Relaxed structures from a DFT study of a single Cu adatom on one layer of pseudomorphic Co on Cu(111)

They can include metastable forms and reference structures, such as a clean host or a free molecule. Learned potentials proposed many of the starting structures, and made any amorphous part.

A clean slab (Co16Cu48, net moment 30.3 μB), relaxed in r2SCAN+rVV10 with the first 32 atoms held:
64
Lattice="10.0709 0 0 5.0354 8.7217 0 0 0 21.7" pbc="T T F"
Cu 1.259 0.727 2
Cu 3.776 0.727 2
Cu 6.294 0.727 2
Cu 8.812 0.727 2
Cu 2.518 2.907 2
Cu 5.035 2.907 2
Cu 7.553 2.907 2
Cu 10.071 2.907 2
Cu 3.776 5.088 2
Cu 6.294 5.088 2
Cu 8.812 5.088 2
Cu 11.33 5.088 2
Cu 5.035 7.268 2
Cu 7.553 7.268 2
Cu 10.071 7.268 2
Cu 12.589 7.268 2
Cu 2.518 1.454 4.056
Cu 5.035 1.454 4.056
Cu 7.553 1.454 4.056
Cu 10.071 1.454 4.056
Cu 3.776 3.634 4.056
Cu 6.294 3.634 4.056
Cu 8.812 3.634 4.056
Cu 11.33 3.634 4.056
Cu 5.035 5.814 4.056
Cu 7.553 5.814 4.056
Cu 10.071 5.814 4.056
Cu 12.589 5.814 4.056
Cu 6.294 7.995 4.056
Cu 8.812 7.995 4.056
Cu 11.33 7.995 4.056
Cu 13.847 7.995 4.056
Cu 0 0 6.108
Cu 2.518 0 6.108
Cu 5.035 0 6.108
Cu 7.553 0 6.108
Cu 1.259 2.18 6.108
Cu 3.777 2.18 6.108
Cu 6.294 2.18 6.108
Cu 8.812 2.18 6.108
Cu 2.518 4.361 6.108
Cu 5.035 4.361 6.108
Cu 7.553 4.361 6.108
Cu 10.071 4.361 6.108
Cu 3.776 6.541 6.108
Cu 6.294 6.541 6.108
Cu 8.812 6.541 6.108
Cu 11.33 6.541 6.108
Co 1.259 0.727 8.169
Co 3.776 0.727 8.169
Co 6.294 0.727 8.169
Co 8.812 0.727 8.169
Co 2.518 2.907 8.169
Co 5.035 2.907 8.169
Co 7.553 2.907 8.169
Co 10.071 2.907 8.169
Co 3.776 5.088 8.169
Co 6.294 5.088 8.169
Co 8.812 5.088 8.169
Co 11.33 5.088 8.169
Co 5.035 7.268 8.169
Co 7.553 7.268 8.169
Co 10.071 7.268 8.169
Co 12.589 7.268 8.169

A clean slab (Co16Cu48, net moment 28.8 μB), relaxed in PBEsol with the first 32 atoms held:
64
Lattice="10.08 0 0 5.04 8.7295 0 0 0 21.7195" pbc="T T F"
Cu 1.26 0.727 2.002
Cu 3.78 0.727 2.002
Cu 6.3 0.727 2.002
Cu 8.82 0.727 2.002
Cu 2.52 2.91 2.002
Cu 5.04 2.91 2.002
Cu 7.56 2.91 2.002
Cu 10.08 2.91 2.002
Cu 3.78 5.092 2.002
Cu 6.3 5.092 2.002
Cu 8.82 5.092 2.002
Cu 11.34 5.092 2.002
Cu 5.04 7.274 2.002
Cu 7.56 7.274 2.002
Cu 10.08 7.274 2.002
Cu 12.6 7.274 2.002
Cu 2.52 1.455 4.059
Cu 5.04 1.455 4.059
Cu 7.56 1.455 4.059
Cu 10.08 1.455 4.059
Cu 3.78 3.637 4.059
Cu 6.3 3.637 4.059
Cu 8.82 3.637 4.059
Cu 11.34 3.637 4.059
Cu 5.04 5.82 4.059
Cu 7.56 5.82 4.059
Cu 10.08 5.82 4.059
Cu 12.6 5.82 4.059
Cu 6.3 8.002 4.059
Cu 8.82 8.002 4.059
Cu 11.34 8.002 4.059
Cu 13.86 8.002 4.059
Cu 0 0 6.113
Cu 2.52 0 6.113
Cu 5.04 0 6.113
Cu 7.56 0 6.113
Cu 1.26 2.182 6.113
Cu 3.78 2.182 6.113
Cu 6.3 2.182 6.113
Cu 8.82 2.182 6.113
Cu 2.52 4.365 6.113
Cu 5.04 4.365 6.113
Cu 7.56 4.365 6.113
Cu 10.08 4.365 6.113
Cu 3.78 6.547 6.113
Cu 6.3 6.547 6.113
Cu 8.82 6.547 6.113
Cu 11.34 6.547 6.113
Co 1.26 0.727 8.136
Co 3.78 0.727 8.136
Co 6.3 0.727 8.136
Co 8.82 0.727 8.136
Co 2.52 2.91 8.136
Co 5.04 2.91 8.136
Co 7.56 2.91 8.136
Co 10.08 2.91 8.136
Co 3.78 5.092 8.136
Co 6.3 5.092 8.136
Co 8.82 5.092 8.136
Co 11.34 5.092 8.136
Co 5.04 7.274 8.136
Co 7.56 7.274 8.136
Co 10.08 7.274 8.136
Co 12.6 7.274 8.136

A clean slab (Co16Cu48, net moment 29.6 μB), relaxed in RPBE with the first 32 atoms held:
64
Lattice="10.3891 0 0 5.1946 8.9972 0 0 0 22.3857" pbc="T T F"
Cu 1.299 0.75 2.063
Cu 3.896 0.75 2.063
Cu 6.493 0.75 2.063
Cu 9.09 0.75 2.063
Cu 2.597 2.999 2.063
Cu 5.195 2.999 2.063
Cu 7.792 2.999 2.063
Cu 10.389 2.999 2.063
Cu 3.896 5.248 2.063
Cu 6.493 5.248 2.063
Cu 9.09 5.248 2.063
Cu 11.688 5.248 2.063
Cu 5.194 7.498 2.063
Cu 7.792 7.498 2.063
Cu 10.389 7.498 2.063
Cu 12.986 7.498 2.063
Cu 2.597 1.499 4.184
Cu 5.194 1.499 4.184
Cu 7.792 1.499 4.184
Cu 10.389 1.499 4.184
Cu 3.896 3.749 4.184
Cu 6.493 3.749 4.184
Cu 9.09 3.749 4.184
Cu 11.688 3.749 4.184
Cu 5.194 5.998 4.184
Cu 7.792 5.998 4.184
Cu 10.389 5.998 4.184
Cu 12.986 5.998 4.184
Cu 6.493 8.247 4.184
Cu 9.09 8.247 4.184
Cu 11.688 8.247 4.184
Cu 14.285 8.247 4.184
Cu 0 0 6.296
Cu 2.597 0 6.296
Cu 5.195 0 6.296
Cu 7.792 0 6.296
Cu 1.299 2.249 6.296
Cu 3.896 2.249 6.296
Cu 6.493 2.249 6.296
Cu 9.09 2.249 6.296
Cu 2.597 4.498 6.296
Cu 5.194 4.498 6.296
Cu 7.792 4.498 6.296
Cu 10.389 4.498 6.296
Cu 3.896 6.748 6.296
Cu 6.493 6.748 6.296
Cu 9.09 6.748 6.296
Cu 11.688 6.748 6.296
Co 1.299 0.75 8.379
Co 3.896 0.75 8.379
Co 6.493 0.75 8.379
Co 9.09 0.75 8.379
Co 2.597 2.999 8.379
Co 5.195 2.999 8.379
Co 7.792 2.999 8.379
Co 10.389 2.999 8.379
Co 3.896 5.248 8.379
Co 6.493 5.248 8.379
Co 9.09 5.248 8.379
Co 11.688 5.248 8.379
Co 5.194 7.498 8.379
Co 7.792 7.498 8.379
Co 10.389 7.498 8.379
Co 12.986 7.498 8.379
